Relaxed structures from a DFT study of an In dangling bond (backed by two P and one O) near the interface of Al2O3 on In-terminated InP(001)

They can include metastable forms and reference structures, such as a clean host or a free molecule. Learned potentials proposed many of the starting structures, and made any amorphous part.

A periodic cell (Al116H3In112O196P96, net moment 1 μB), relaxed in HSE06:
523
Lattice="11.8136 11.8136 0 -11.8136 11.8136 0 0.3338 0.4991 31.6408" pbc="T T T"
In -5.384 5.715 0.012
In -5.368 17.53 0.007
In 2.684 3.37 0.062
In -0.336 6.276 0.149
O -3.941 10.803 0.106
O 7.875 10.824 0.103
In -11.342 11.908 0.131
In 0.513 11.94 0.078
In -2.847 3.068 0.172
In -2.83 14.874 0.152
In 2.747 15.131 0.233
In -0.324 18.125 0.173
In 6.067 11.829 0.437
In -5.728 11.82 0.461
In -2.894 9.207 0.904
In 8.908 9.217 0.902
In -8.875 9.087 0.98
In 2.929 9.076 0.98
P 4.566 4.681 1.521
P 4.517 16.556 1.567
P -1.541 4.648 1.72
P -4.374 13.569 1.712
P 7.406 13.575 1.711
P -1.523 16.462 1.701
P 1.561 1.724 1.78
P 1.366 7.388 1.831
P -4.501 7.473 1.785
P 7.32 7.477 1.781
P 1.544 13.522 1.823
P 1.365 19.23 1.846
P -1.168 10.746 1.862
P 10.618 10.75 1.888
P 4.543 10.617 2.041
P -7.269 10.623 2.055
In 0.013 3.18 3.172
In 3.089 6.033 3.18
In -2.828 12.099 3.211
In 8.955 12.118 3.221
In 0.01 15.007 3.187
In -5.882 15.068 3.157
In 5.895 15.075 3.155
In 3.063 17.884 3.223
In -2.974 6.083 3.274
In 0.057 9.082 3.311
In -2.96 17.901 3.262
In 0.053 20.912 3.33
In -5.838 8.979 3.377
In 5.975 8.979 3.37
In 2.973 12.132 3.383
In -8.847 12.155 3.37
P 1.552 4.612 4.669
P -1.451 7.573 4.722
P -4.31 10.562 4.69
P 7.493 10.562 4.693
P -7.273 13.586 4.74
P 4.531 13.583 4.748
P 1.543 16.434 4.69
P -1.451 19.391 4.726
P -1.443 1.77 4.75
P -4.44 4.63 4.752
P -7.394 7.578 4.791
P 4.421 7.562 4.77
P 1.552 10.547 4.789
P -10.259 10.565 4.791
P -1.436 13.579 4.752
P -4.414 16.447 4.753
In 0.029 0.248 6.195
In -2.929 3.197 6.231
In 3.006 3.187 6.21
In -5.874 6.12 6.237
In 0.082 6.112 6.157
In 5.946 6.119 6.225
In -2.884 9.082 6.205
In 8.925 9.085 6.206
In -5.815 12.035 6.17
In 5.994 12.035 6.177
In 0.037 12.054 6.194
In -2.917 15.008 6.236
In 3.002 14.999 6.219
In 0.075 17.934 6.173
In -8.81 9.1 6.27
In 3.009 9.083 6.261
P 1.528 1.706 7.679
P -1.414 4.67 7.671
P 4.47 4.653 7.702
P -4.383 7.621 7.68
P 1.515 7.594 7.69
P 7.429 7.62 7.679
P -7.301 10.585 7.687
P -1.423 10.566 7.681
P 4.508 10.577 7.685
P 10.387 10.569 7.682
P -4.376 13.506 7.699
P 1.527 13.515 7.684
P 7.435 13.507 7.701
P -1.412 16.483 7.682
P 4.465 16.467 7.71
P 1.514 19.417 7.696
In -2.887 6.151 9.143
In -2.89 17.965 9.146
In 0.049 3.183 9.152
In 3.001 6.132 9.164
In -5.85 9.093 9.167
In 0.041 9.084 9.154
In 5.962 9.092 9.166
In -8.806 12.048 9.154
In -2.893 12.034 9.168
In 3.009 12.042 9.155
In 8.919 12.036 9.169
In -5.855 14.994 9.161
In 0.052 14.994 9.158
In 5.956 14.994 9.166
In 2.997 17.949 9.169
In 0.037 20.903 9.159
P -1.413 1.7 10.641
P -4.367 4.677 10.62
P 1.507 4.678 10.637
P -1.419 7.608 10.647
P 4.493 7.593 10.637
P -4.371 10.56 10.645
P 1.508 10.573 10.626
P 7.441 10.559 10.645
P -7.339 13.53 10.637
P -1.413 13.511 10.643
P 4.473 13.527 10.638
P -4.369 16.489 10.621
P 1.507 16.492 10.641
P -1.421 19.423 10.649
P 4.493 19.409 10.639
P 1.509 22.391 10.626
In -2.881 3.21 12.085
In 2.987 3.203 12.088
In 0.048 6.139 12.147
In 5.987 6.139 12.132
In -2.904 9.072 12.114
In 2.968 9.058 12.058
In 8.907 9.073 12.116
In 0.047 12.034 12.146
In 11.86 12.037 12.146
In -5.832 12.072 12.095
In 5.981 12.071 12.097
In -2.881 15.023 12.085
In 2.987 15.016 12.089
In 0.046 17.953 12.148
In 5.988 17.954 12.132
In 2.968 20.874 12.058
P -7.352 10.543 13.47
P 4.461 10.541 13.47
P 1.501 1.772 13.586
P -1.418 4.644 13.623
P 4.483 4.648 13.575
P -4.322 7.581 13.638
P 1.518 7.635 13.621
P 7.49 7.58 13.638
P -1.464 10.548 13.609
P 10.349 10.55 13.608
P -4.356 13.575 13.558
P 1.5 13.585 13.586
P 7.458 13.576 13.559
P -1.419 16.457 13.624
P 4.484 16.463 13.574
P 1.517 19.451 13.62
In -8.782 12.055 14.909
In 3.031 12.055 14.908
In 3.002 6.11 15.038
In -5.832 9.165 14.956
In 5.981 9.163 14.958
In 3.001 17.924 15.037
In -0.044 9.034 15.11
In -2.907 12.099 15.052
In 8.906 12.099 15.053
In -5.87 14.986 15.063
In 5.943 14.986 15.063
In -0.046 20.85 15.11
In 0.026 3.193 15.16
In -2.859 6.074 15.164
In 0.024 15.006 15.16
In -2.86 17.888 15.164
P 4.602 7.58 16.433
P 1.405 10.744 16.375
P -7.173 13.281 16.448
P 4.639 13.282 16.447
P 4.601 19.395 16.43
P 1.404 22.558 16.375
P -4.547 10.766 16.457
P 7.266 10.766 16.458
P 1.561 4.691 16.586
P -1.422 13.463 16.634
P 10.392 13.464 16.634
P -4.39 16.39 16.629
P 7.423 16.391 16.628
P 1.559 16.506 16.585
P -1.321 7.451 16.726
P -1.322 19.266 16.726
In 2.955 9.107 17.439
In 2.954 20.919 17.437
In -3.013 9.11 17.524
In 8.8 9.11 17.526
In -8.775 14.739 17.654
In 3.036 14.739 17.653
In -5.506 6.429 17.959
In 6.309 6.428 17.961
In 0.302 0.448 18.165
In 0.302 12.26 18.164
In -2.997 14.783 18.152
In 8.817 14.785 18.15
O 1.481 7.943 18.36
O 1.48 19.756 18.359
In 0.474 6.157 18.454
In -5.78 12.151 18.459
In 6.032 12.151 18.458
In 0.47 17.97 18.454
O -4.532 8.102 18.586
O 7.282 8.102 18.59
O 1.489 2.03 18.774
O 1.487 13.844 18.775
O -4.065 13.208 19.146
O 7.749 13.209 19.143
O -7.405 15.117 19.161
O 4.406 15.118 19.159
H -2.232 4.028 19.282
O -9.13 10.118 19.3
O 2.683 10.12 19.302
O -3.199 10.216 19.344
O 8.614 10.216 19.346
H -2.234 15.841 19.284
O 3.336 5.968 19.678
Al 1.305 8.988 19.747
O 3.334 17.783 19.677
Al 1.305 20.802 19.746
O -6.185 10.248 19.805
O 5.627 10.247 19.806
O -7.509 12.479 19.757
O 4.304 12.479 19.755
O 0.661 4.587 19.905
Al -4.688 9.282 19.91
Al 7.125 9.282 19.913
O 0.657 16.4 19.904
Al 4.557 4.806 20.006
O -0.394 9.343 20.007
Al 4.555 16.62 20.004
O -5.784 17.625 19.958
O 6.027 17.627 19.955
O -0.395 21.156 20.007
O -0.318 11.789 20.076
O 11.497 11.788 20.076
Al 1.09 2.911 20.236
Al 1.088 14.725 20.237
Al -1.735 10.642 20.321
Al 10.079 10.642 20.321
Al -7.85 10.829 20.32
Al 3.963 10.83 20.321
O -0.12 6.933 20.619
O -0.123 18.745 20.618
Al -7.466 14.029 20.747
Al 4.345 14.03 20.745
O -0.435 2.457 21.005
Al -3.889 13.224 20.96
Al 7.925 13.223 20.956
O -0.436 14.27 21.011
O 2.238 8.309 21.1
O -5.598 13.984 21.128
O 6.214 13.982 21.124
O 2.235 20.123 21.1
O 2.56 2.916 21.229
Al 3.04 6.782 21.152
O 2.558 14.732 21.228
Al 3.038 18.597 21.151
O -2.325 12.25 21.331
O 9.489 12.25 21.33
Al 0.393 5.483 21.392
O -4.694 8.216 21.373
O 7.121 8.215 21.376
Al 0.391 17.296 21.391
Al -5.658 6.699 21.528
Al 6.159 6.696 21.531
Al -0.876 8.326 21.497
Al -0.875 20.139 21.497
O -2.28 9.524 21.593
O -7.103 15.813 21.593
O 4.711 15.812 21.589
O -2.28 21.338 21.595
O -3.318 14.86 21.7
O 8.495 14.861 21.693
Al -0.477 12.597 21.788
Al 11.335 12.599 21.788
O -8.666 10.633 21.979
O 3.149 10.634 21.98
Al -1.595 3.242 22.128
O 2.058 5.627 22.136
O 4.498 6.881 22.137
O -4.547 11.954 22.149
O 7.266 11.951 22.14
Al -1.593 15.055 22.138
Al -5.156 15.472 22.128
Al 6.653 15.474 22.123
O 2.056 17.441 22.134
O 4.496 18.701 22.135
O -7.574 12.964 22.344
O 4.237 12.966 22.341
O -0.941 4.875 22.398
O -0.939 16.689 22.401
O -10.613 12.703 22.545
O 1.201 12.704 22.547
O -4.937 17.238 22.549
O 6.874 17.24 22.545
Al 3.02 4.059 22.592
O -1.99 7.374 22.627
Al 2.128 9.24 22.621
Al 3.017 15.874 22.592
O -1.985 19.188 22.631
Al 2.125 21.055 22.621
Al -3.381 8.555 22.671
Al 8.435 8.553 22.673
O 0.309 9.036 22.681
O 0.308 20.851 22.682
Al -5.901 12.872 22.82
Al 5.912 12.872 22.81
Al -2.899 11.512 23.008
Al 8.913 11.509 23.004
Al -8.999 12.117 22.991
Al 2.815 12.117 22.995
O -1.003 11.447 23.192
O 10.809 11.448 23.194
O -0.888 2.288 23.445
O -0.886 14.105 23.456
Al -1.622 6.011 23.647
O -5.359 14.473 23.575
O 6.454 14.474 23.568
Al -1.618 17.825 23.651
O 1.565 3.707 23.764
O 2.854 8.087 23.779
O -3.313 9.971 23.844
O 8.504 9.969 23.847
O 1.567 15.52 23.768
O 2.849 19.902 23.781
Al 0.978 2.025 23.946
O 4.1 4.727 23.881
O 4.099 16.549 23.872
Al 3.781 6.545 23.973
O -4.255 7.702 24.017
O 7.569 7.697 24.021
Al -0.077 10.21 23.97
Al 0.981 13.836 23.954
Al 3.777 18.362 23.974
Al -0.08 22.023 23.972
Al -4.646 6.013 24.244
O 1.754 10.316 24.224
O -3.035 12.911 24.164
O 8.774 12.91 24.158
Al -4.641 17.823 24.246
O 1.751 22.132 24.226
O -2.942 5.194 24.45
O -9.069 13.024 24.54
O 2.742 13.022 24.544
O -2.937 17.004 24.451
O -0.147 6.348 24.59
O -5.717 12.241 24.603
O 6.098 12.237 24.586
O -0.145 18.158 24.599
Al -4.535 13.54 24.801
Al 7.273 13.54 24.795
Al 1.132 5.094 24.859
O 5.276 6.837 24.859
Al 1.135 16.903 24.868
O 5.269 18.655 24.863
Al -1.583 13.458 25.116
Al 10.227 13.455 25.103
Al 2.364 8.956 25.241
Al 2.362 20.772 25.242
Al -3.683 8.959 25.282
Al 8.138 8.954 25.285
O 0.199 1.426 25.411
O 2.566 5.944 25.379
O -0.854 9.566 25.409
O 0.202 13.238 25.418
Al -6.824 16.354 25.394
Al 4.98 16.361 25.39
O -5.087 16.567 25.416
O 6.72 16.569 25.412
O 2.568 17.756 25.385
O -0.851 21.379 25.415
O -5.494 9.577 25.596
O 6.327 9.569 25.588
O -2.412 7.595 25.748
O -2.403 19.404 25.753
Al -3.364 4.132 25.902
Al -0.494 7.765 25.864
Al -3.355 15.946 25.907
Al -0.489 19.574 25.872
O -1.663 3.321 25.975
Al 5.376 8.163 26.049
O -1.656 15.139 25.99
Al -6.442 8.167 26.053
Al 6.043 11.245 26.063
Al -5.771 11.252 26.087
Al -8.166 13.207 26.053
Al 3.647 13.204 26.062
O 4.559 14.774 26.133
O -4.035 14.31 26.241
O 7.772 14.308 26.236
O -7.241 14.767 26.153
O 0.995 4.284 26.444
O 1.207 8.311 26.372
O 3.695 8.743 26.355
O 1.208 20.124 26.376
O 3.691 20.567 26.357
O -2.125 12.287 26.509
O 9.693 12.288 26.501
O 0.998 16.095 26.455
O 4.534 11.82 26.747
O -7.277 11.843 26.771
O -3.259 9.733 26.883
O 8.561 9.726 26.889
Al -1.58 10.523 26.882
Al 10.235 10.523 26.886
Al 0.705 0.981 26.993
O 4.464 5.324 27.007
Al 0.715 12.791 27.001
O 4.461 17.135 27.011
Al 2.578 5.096 27.128
Al 2.58 16.9 27.143
Al -0.447 3.598 27.23
O -0.758 6.544 27.188
Al -2.522 6.649 27.229
O -5.287 7.457 27.246
O 6.531 7.459 27.247
O 0.217 11.177 27.24
Al -0.437 15.406 27.249
O -0.751 18.357 27.206
Al -2.515 18.464 27.237
O 0.213 22.996 27.247
O 2.355 13.25 27.31
O -9.467 13.258 27.295
O -3.208 5.055 27.438
O -4.92 12.107 27.438
O 6.9 12.09 27.413
O -3.206 16.874 27.442
Al -3.424 13.117 27.606
Al 8.385 13.11 27.592
Al 2.567 8.087 27.742
Al 2.565 19.902 27.743
Al -7.039 15.468 27.903
Al 4.774 15.458 27.893
O -0.295 2.009 28.056
O 1.894 6.428 28.102
O -0.305 13.811 28.053
O 1.898 18.242 28.109
Al -4.175 8.867 28.244
Al 7.639 8.866 28.249
Al 5.525 6.333 28.265
Al 5.522 18.141 28.264
O 3.031 3.804 28.352
O -1.03 9.44 28.414
O 3.036 15.607 28.367
O -1.024 21.257 28.431
Al 0.237 6.146 28.549
O 4.128 7.548 28.534
Al 5.357 12.176 28.537
O 4.126 19.365 28.531
O -2.998 7.481 28.65
O -5.736 9.683 28.631
O 6.075 9.686 28.629
Al -6.464 12.205 28.561
O 4.853 13.892 28.63
O 6.125 16.442 28.639
O -5.688 16.451 28.646
Al 0.246 17.95 28.563
O -6.977 13.928 28.71
O 8.531 14.5 28.748
O -2.991 19.298 28.657
O -0.197 4.446 28.799
O 1.977 9.53 28.845
Al 0.385 10.37 28.769
O -3.292 14.51 28.756
O -0.161 16.247 28.825
O 1.974 21.349 28.849
Al 0.387 22.197 28.78
Al -8.802 13.748 28.913
Al 3.036 13.738 28.939
Al -3.96 16.085 28.914
Al 7.852 16.073 28.912
O 9.189 12.137 29.046
O -2.631 12.152 29.063
O 3.665 11.948 29.334
O -8.174 11.965 29.332
Al -1.165 13.037 29.428
Al 10.635 13.047 29.42
Al -6.664 8.556 29.56
Al 5.153 8.556 29.561
Al -1.824 8.405 29.666
O -3.351 9.554 29.742
Al -1.82 20.222 29.675
O -0.357 7.137 29.794
O 8.459 9.55 29.753
O -0.356 18.926 29.818
O -5.74 7.084 29.941
O 6.089 7.093 29.937
O -0.035 11.71 29.905
O -0.017 23.557 29.907
Al -8.816 10.513 29.963
Al 3.004 10.505 29.96
Al -3.804 11.21 29.987
Al 8.016 11.212 29.986
O -5.403 12.035 30.045
O 6.422 12.036 30.026
O 1.714 13.961 30.144
O 1.758 2.247 30.169
Al 0.49 3.515 30.164
Al 0.552 15.307 30.18
O -3.728 4.826 30.629
O -3.709 16.65 30.625
O -0.949 2.498 30.721
O -7.665 9.383 30.699
O 4.149 9.372 30.703
O -0.926 14.308 30.727
H 4.253 14.849 30.851
O 1.129 4.798 31.187
O 1.27 16.545 31.206
O -1.481 8.417 31.424
O -9.715 10.836 31.432
O 2.106 10.835 31.427
O -1.453 20.265 31.426
